Relaxed surfaces of TlAg7Bi8F32 (P4/mmm)

Miller indices refer to the conventional cell with roughly a = 7.9 Å, c = 11.8 Å. A slab's termination, or an adsorbate's site, needn't be the most stable one. Unless it was free, the lattice is the bulk crystal's, which may come from another functional.

A (101) slab (14 Ag, 16 Bi, 64 F and 2 Tl atoms), relaxed in r2SCAN with the first 48 atoms held:
96
Lattice="7.929 0 0 0 14.2355 0 0 0 26.2246" pbc="T T F"
F 2.012 6.225 10.55
F 5.917 6.225 10.55
F 1.988 13.411 10.596
F 5.941 13.411 10.596
F 0 2.918 10.713
F 3.965 2.922 10.709
F 3.965 10.085 10.788
F 0 10.081 10.881
Bi 1.997 4.016 11.437
Bi 5.932 4.016 11.437
Ag 0 0.493 11.48
Ag 3.965 0.493 11.48
Ag 0 7.611 11.48
Ag 3.965 7.611 11.48
Bi 1.997 11.206 11.522
Bi 5.932 11.206 11.522
F 0 5.141 12.078
F 3.965 5.137 12.172
F 0 12.304 12.247
F 3.965 12.3 12.251
F 1.988 1.811 12.363
F 5.941 1.811 12.363
F 2.012 8.997 12.409
F 5.917 8.997 12.409
F 2.091 3.976 13.815
F 5.838 3.976 13.815
F 1.993 11.202 13.888
F 5.936 11.202 13.888
F 0 0.704 14.014
F 3.965 0.702 14.019
F 3.965 7.91 14.031
F 0 7.995 13.992
Bi 1.997 1.791 14.755
Bi 5.932 1.791 14.755
Tl 0 5.403 14.772
Ag 3.965 5.403 14.772
Bi 1.997 9.015 14.79
Bi 5.932 9.015 14.79
Ag 0 12.52 14.772
Ag 3.965 12.52 14.772
F 3.965 2.896 15.513
F 0 10.102 15.53
F 3.965 10.104 15.525
F 0 2.811 15.552
F 2.091 6.83 15.729
F 5.838 6.83 15.729
F 1.993 13.839 15.657
F 5.936 13.839 15.657
F 3.965 12.638 7.327
F 0 12.704 7.261
F 0 5.227 7.419
F 3.965 5.262 7.374
F 1.99 1.364 7.529
F 5.939 1.364 7.529
F 2.163 8.323 7.466
F 5.766 8.323 7.466
Tl 0 9.907 7.749
Ag 3.965 2.728 8.139
Ag 0 2.733 8.165
Bi 2 6.278 8.269
Bi 5.929 6.278 8.269
Ag 3.965 9.76 8.311
Bi 1.994 13.547 8.293
Bi 5.935 13.547 8.293
F 0 7.321 9.025
F 0 0.292 9.087
F 3.965 0.302 9.087
F 2.009 4.012 9.099
F 5.92 4.012 9.099
F 3.965 7.214 9.107
F 2.04 11.212 9.15
F 5.889 11.212 9.15
F 2.035 1.814 17.111
F 5.894 1.814 17.111
F 3.965 5.786 17.243
F 1.989 8.993 17.158
F 5.94 8.993 17.158
F 0 12.81 17.184
F 3.965 12.814 17.169
F 0 5.866 17.295
Ag 3.965 3.264 17.984
Bi 1.997 6.764 18.037
Bi 5.932 6.764 18.037
Bi 1.99 13.79 17.968
Bi 5.939 13.79 17.968
Ag 0 3.177 18.052
Ag 0 10.324 18.089
Ag 3.965 10.333 18.096
F 1.964 4.597 18.6
F 5.965 4.597 18.6
F 1.992 11.694 18.69
F 5.937 11.694 18.69
F 0 0.634 18.806
F 3.965 0.514 18.893
F 0 7.845 18.909
F 3.965 7.813 18.914

A (102) slab (21 Ag, 24 Bi, 96 F and 3 Tl atoms), relaxed in r2SCAN with the first 60 atoms held:
144
Lattice="7.929 0 0 0 19.7802 0 0 0 28.6777" pbc="T T F"
F 0 7.716 11.711
F 3.965 7.682 11.798
F 0 17.602 11.879
F 3.965 17.606 11.875
Ag 0 0.355 11.969
Ag 3.965 0.355 11.969
Ag 0 10.245 11.969
Ag 3.965 10.245 11.969
F 0 2.888 12.06
F 3.965 2.884 12.064
F 3.965 12.808 12.14
F 0 12.774 12.227
F 2.091 6.04 12.961
F 5.838 6.04 12.961
Bi 1.997 3.667 13.12
Bi 5.932 3.667 13.12
F 1.988 16.008 13.067
F 5.941 16.008 13.067
F 1.993 1.304 13.242
F 5.936 1.304 13.242
Bi 1.997 13.621 13.206
Bi 5.932 13.621 13.206
F 2.012 11.243 13.308
F 5.917 11.243 13.308
F 0 4.363 14.211
F 3.965 4.456 14.203
Tl 0 7.067 14.339
Ag 3.965 7.067 14.339
F 0 14.415 14.255
F 3.965 14.41 14.257
Ag 0 16.957 14.339
Ag 3.965 16.957 14.339
F 0 19.499 14.423
F 3.965 19.504 14.42
F 3.965 9.677 14.475
F 0 9.77 14.466
F 2.012 2.89 15.37
F 5.917 2.89 15.37
F 1.993 12.829 15.436
F 5.936 12.829 15.436
Bi 1.997 0.512 15.472
Bi 5.932 0.512 15.472
Bi 1.997 10.467 15.558
Bi 5.932 10.467 15.558
F 1.988 17.905 15.611
F 5.941 17.905 15.611
F 2.091 8.094 15.716
F 5.838 8.094 15.716
F 3.965 1.325 16.537
F 0 1.359 16.451
F 0 11.245 16.618
F 3.965 11.249 16.614
Ag 0 3.888 16.708
Ag 3.965 3.888 16.708
Ag 0 13.778 16.708
Ag 3.965 13.778 16.708
F 0 16.312 16.799
F 3.965 16.308 16.803
F 3.965 6.451 16.88
F 0 6.417 16.966
F 3.965 9.503 7.248
F 0 9.912 7.235
F 0 0.047 7.251
F 3.965 19.457 7.258
Ag 3.965 7.139 7.472
Ag 3.965 17.102 7.574
F 2.204 12.291 8.366
F 5.725 12.291 8.366
Bi 1.943 0.304 8.522
Bi 5.986 0.304 8.522
F 1.968 2.493 8.503
F 5.961 2.493 8.503
F 1.96 7.662 8.535
F 5.969 7.662 8.535
Bi 1.96 10.124 8.506
Bi 5.969 10.124 8.506
F 1.962 17.619 8.609
F 5.967 17.619 8.609
Tl 0 13.605 9.009
F 0 0.96 9.631
F 3.965 0.95 9.569
Ag 0 3.512 9.584
Ag 3.965 3.465 9.582
F 3.965 6.025 9.616
F 3.965 10.69 9.606
F 0 10.905 9.591
Ag 3.965 13.345 9.692
F 3.965 15.957 9.712
F 0 5.965 9.812
F 0 16.084 9.857
F 1.932 9.304 10.617
F 5.997 9.304 10.617
F 1.972 19.257 10.645
F 5.957 19.257 10.645
Bi 1.972 6.83 10.718
Bi 5.957 6.83 10.718
Bi 1.969 16.793 10.821
Bi 5.96 16.793 10.821
F 2.025 4.489 10.859
F 5.904 4.489 10.859
F 2.003 14.446 10.935
F 5.926 14.446 10.935
F 1.919 19.469 17.732
F 6.01 19.469 17.732
F 1.939 9.641 17.816
F 5.99 9.641 17.816
Bi 2.013 17.12 17.858
Bi 5.916 17.12 17.858
Bi 2.018 7.303 17.957
Bi 5.911 7.303 17.957
F 1.993 14.654 18.032
F 5.936 14.654 18.032
F 1.95 4.827 18.068
F 5.979 4.827 18.068
F 3.965 18.03 18.76
F 3.965 8.172 18.864
Ag 3.965 0.731 18.994
F 3.965 3.476 19.035
F 3.965 13.176 19.042
F 0 17.76 18.971
F 0 8.108 19.065
Ag 3.965 10.619 19.105
Ag 0 10.668 19.082
F 0 13.186 19.114
F 0 3.251 19.178
Tl 0 0.6 19.587
F 2.058 6.477 20.135
F 5.871 6.477 20.135
F 2.056 16.288 20.071
F 5.873 16.288 20.071
Bi 2.042 4.029 20.185
Bi 5.887 4.029 20.185
F 2.003 11.637 20.163
F 5.926 11.637 20.163
Bi 2.026 13.824 20.154
Bi 5.903 13.824 20.154
F 2.23 1.852 20.261
F 5.699 1.852 20.261
Ag 0 16.739 21.116
Ag 0 6.979 21.167
F 3.965 4.32 21.445
F 0 4.659 21.449
F 3.965 14.046 21.434
F 0 14.424 21.446

A (112) slab (21 Ag, 24 Bi, 96 F and 3 Tl atoms), relaxed in r2SCAN with the first 48 atoms held:
144
Lattice="11.2133 0 0 0 16.2947 0 0 0 24.9983" pbc="T T F"
F 1.479 0.633 11.298
F 9.735 0.633 11.298
F 4.226 0.601 11.403
F 6.987 0.601 11.403
F 1.394 8.816 11.449
F 4.201 8.825 11.442
F 7.012 8.825 11.442
F 9.819 8.816 11.449
Ag 2.803 2.791 11.519
Ag 8.41 2.791 11.519
Ag 2.803 10.938 11.519
Ag 8.41 10.938 11.519
Bi 2.825 14.973 11.482
Bi 8.389 14.973 11.482
F 1.381 4.981 11.636
F 9.833 4.981 11.636
Bi 2.782 6.903 11.556
Bi 8.431 6.903 11.556
F 1.406 13.051 11.597
F 4.213 13.06 11.589
F 7.001 13.06 11.589
F 9.808 13.051 11.597
F 4.128 4.949 11.741
F 7.085 4.949 11.741
F 1.479 14.892 13.444
F 9.735 14.892 13.444
F 4.226 14.995 13.406
F 6.987 14.995 13.406
F 1.394 6.898 13.472
F 4.201 6.891 13.481
F 7.012 6.891 13.481
F 9.819 6.898 13.472
Bi 0 13.029 13.532
Bi 5.607 13.058 13.501
Tl 0 0.862 13.553
Ag 5.607 0.862 13.553
Bi 0 4.989 13.575
Bi 5.607 4.96 13.606
Ag 0 9.009 13.553
Ag 5.607 9.009 13.553
F 1.394 11.12 13.634
F 4.201 11.128 13.625
F 7.012 11.128 13.625
F 9.819 11.12 13.634
F 4.226 3.023 13.7
F 6.987 3.023 13.7
F 1.479 3.126 13.663
F 9.735 3.126 13.663
F 4.566 3.5 6.824
F 10.492 3.443 6.943
F 0.954 11.911 7.069
F 6.698 12.16 7.121
Bi 2.781 2.613 7.499
Bi 8.638 2.649 7.494
Bi 2.699 10.846 7.549
Ag 2.713 14.926 7.513
Ag 8.24 14.852 7.531
F 1.298 0.425 7.56
F 6.894 0.377 7.566
F 4.062 0.698 7.607
F 9.709 0.659 7.636
Ag 2.875 6.828 7.617
Ag 8.452 6.932 7.573
F 9.879 8.716 7.631
F 7.051 8.97 7.643
Bi 8.362 10.918 7.576
F 4.266 8.658 7.65
F 1.454 8.877 7.659
F 3.487 12.856 7.782
F 9.259 12.885 7.771
F 8.132 4.732 7.872
F 2.284 4.69 7.976
Tl 5.634 4.724 9.132
F 7.069 2.449 9.264
F 1.271 2.536 9.294
F 3.895 2.603 9.322
F 9.674 2.714 9.34
F 4.245 10.768 9.304
F 9.838 10.754 9.329
Ag 5.552 12.895 9.271
Bi 0.018 0.54 9.403
Bi 5.632 0.575 9.401
Ag 0.09 4.706 9.434
F 1.614 10.871 9.377
F 7.215 10.943 9.375
Ag 11.195 12.861 9.356
Bi 5.578 8.834 9.488
Bi 11.185 8.765 9.468
F 1.37 6.907 9.606
F 9.923 6.878 9.635
F 7.042 6.995 9.601
F 1.311 14.94 9.605
F 4.207 15.002 9.554
F 6.882 14.967 9.63
F 9.802 14.975 9.563
F 4.264 6.975 9.693
F 1.538 13.061 15.405
F 6.989 4.917 15.541
F 1.388 4.958 15.531
F 4.09 4.968 15.479
F 9.72 4.996 15.461
F 7.078 13.05 15.482
F 9.792 13.026 15.466
F 6.854 0.95 15.647
Bi 2.783 11.138 15.619
Bi 8.36 11.171 15.603
F 4.253 12.922 15.566
Ag 2.908 15.175 15.556
F 4.143 1.17 15.699
Bi 2.834 3.099 15.664
Bi 8.425 3.083 15.688
Ag 8.413 7.051 15.747
F 4.41 8.981 15.673
F 7.045 9.134 15.72
F 10.018 9.05 15.696
Ag 8.461 15.202 15.726
Ag 2.715 7.06 15.754
F 1.432 9.19 15.793
F 9.729 1.124 15.91
F 1.26 0.683 15.965
F 5.088 15.255 16.619
F 6.48 6.99 17.305
F 0.649 7.081 17.299
F 10.531 15.207 17.295
Bi 5.681 0.872 17.407
F 6.879 2.83 17.427
F 1.256 2.875 17.417
F 9.84 11.058 17.406
F 7.038 11.156 17.396
F 1.45 11.32 17.426
F 4.103 3.189 17.493
Bi 5.56 8.949 17.465
Bi 11.091 9.096 17.528
F 4.173 10.863 17.467
Ag 0.093 13.133 17.474
F 9.643 3.271 17.552
Ag 5.483 5.002 17.574
Ag 11.097 5.001 17.557
Bi 0.076 0.913 17.696
F 3.913 7.676 17.895
F 7.38 16.021 17.94
F 9.337 8.048 18.017
Tl 5.565 13.13 17.952
F 1.729 16.213 18.477

A (001) slab (14 Ag, 16 Bi, 64 F and 2 Tl atoms), relaxed in r2SCAN:
96
Lattice="11.2133 0 0 0 11.2133 0 0 0 26.2828" pbc="T T F"
Tl 11.035 0 7.243
Ag 5.76 0 7.659
Ag 2.777 2.91 7.664
Ag 2.777 8.303 7.664
F 1.345 1.393 8.711
F 4.239 1.424 8.698
F 1.345 9.821 8.711
F 4.239 9.789 8.698
F 9.84 1.343 8.972
F 7.064 1.403 8.968
F 1.396 4.228 8.975
F 4.182 4.223 8.968
F 7.007 4.22 8.992
F 9.793 4.19 8.998
F 1.396 6.985 8.975
F 4.182 6.991 8.968
F 7.007 6.994 8.992
F 9.793 7.024 8.998
F 7.064 9.811 8.968
F 9.84 9.87 8.972
Bi 8.405 5.607 10.11
Bi 2.796 0 10.21
Bi 5.696 2.889 10.231
Bi 11.127 2.89 10.245
Bi 5.696 8.324 10.231
Bi 11.127 8.323 10.245
Bi 8.424 0 10.311
Bi 2.807 5.607 10.304
F 1.452 1.351 11.439
F 4.155 1.359 11.43
F 1.452 9.863 11.439
F 4.155 9.855 11.43
F 6.995 1.427 11.589
F 9.815 1.426 11.597
F 1.388 4.193 11.594
F 4.234 4.199 11.586
F 6.984 4.179 11.592
F 9.843 4.181 11.605
F 1.388 7.02 11.594
F 4.234 7.014 11.586
F 6.984 7.034 11.592
F 9.843 7.033 11.605
F 6.995 9.786 11.589
F 9.815 9.787 11.597
Ag 0.036 0 13.103
Ag 5.572 0 13.093
Ag 2.806 2.767 13.098
Ag 2.806 8.446 13.098
Ag 8.413 2.84 13.185
Ag 5.643 5.607 13.18
Ag 11.179 5.607 13.19
Ag 8.413 8.374 13.185
F 1.377 1.427 14.691
F 4.236 1.426 14.678
F 6.994 1.414 14.689
F 9.841 1.407 14.697
F 1.388 4.179 14.694
F 4.208 4.18 14.686
F 1.388 7.034 14.694
F 4.208 7.033 14.686
F 1.377 9.786 14.691
F 4.236 9.787 14.678
F 6.994 9.8 14.689
F 9.841 9.806 14.697
F 7.059 4.256 14.843
F 7.059 6.957 14.843
F 9.761 4.248 14.853
F 9.761 6.965 14.853
Bi 8.413 0 15.979
Bi 5.52 2.716 16.038
Bi 2.817 5.607 15.972
Bi 5.52 8.497 16.038
Bi 0.09 2.718 16.051
Bi 8.402 5.607 16.073
Bi 0.09 8.496 16.051
Bi 2.798 0 16.172
F 1.4 1.387 17.291
F 4.187 1.417 17.285
F 7.003 1.378 17.308
F 9.789 1.384 17.315
F 1.457 4.204 17.315
F 4.234 4.263 17.311
F 4.234 6.95 17.311
F 1.457 7.009 17.315
F 1.4 9.826 17.291
F 4.187 9.796 17.285
F 7.003 9.835 17.308
F 9.789 9.829 17.315
F 6.952 4.214 17.572
F 9.845 4.182 17.585
F 6.952 6.999 17.572
F 9.845 7.031 17.585
Ag 8.384 2.696 18.619
Ag 0.154 5.607 18.624
Ag 8.384 8.517 18.619
Tl 5.428 5.607 19.04
